Relaxed crystal structures

Ag2ZnSiSe2S2 (C2), relaxed in HSE06:
{"group": "C2", "cell": {"a": 13.386, "b": 5.445, "c": 5.429, "beta": 113.66}, "sites": [["Ag", "4c", 0.25, 0, 0.2841], ["Zn", "2a", 0, 0.4939, 0], ["Si", "2b", 0, 0.0125, 0.5], ["Se", "4c", 0.1123, 0.7696, 0.8445], ["S", "4c", 0.102, 0.2338, 0.37]]}

Ag2ZnSiTe2S2 (C2), relaxed in HSE06:
{"group": "C2", "cell": {"a": 13.687, "b": 5.701, "c": 5.619, "beta": 113.21}, "sites": [["Ag", "4c", 0.2482, 0, 0.31], ["Zn", "2a", 0, 0.4822, 0], ["Si", "2b", 0, 0.0368, 0.5], ["Te", "4c", 0.1213, 0.7714, 0.8537], ["S", "4c", 0.0994, 0.2421, 0.3661]]}

Cu2ZnGeSe2S2 (C2), relaxed in HSE06:
{"group": "C2", "cell": {"a": 12.248, "b": 5.444, "c": 5.455, "beta": 116.02}, "sites": [["Cu", "4c", 0.2502, 0, 0.2797], ["Zn", "2a", 0, 0.49, 0], ["Ge", "2b", 0, 0.0115, 0.5], ["Se", "4c", 0.1295, 0.7611, 0.8707], ["S", "4c", 0.1222, 0.243, 0.3813]]}

Cu2ZnSiS4 (I-42m), relaxed in HSE06:
{"group": "I-42m", "cell": {"a": 5.249, "c": 10.619}, "sites": [["Cu", "4d", 0, 0.5, 0.25], ["Zn", "2a", 0, 0, 0], ["Si", "2b", 0, 0, 0.5], ["S", "8i", 0.2684, 0.2684, 0.1208]]}
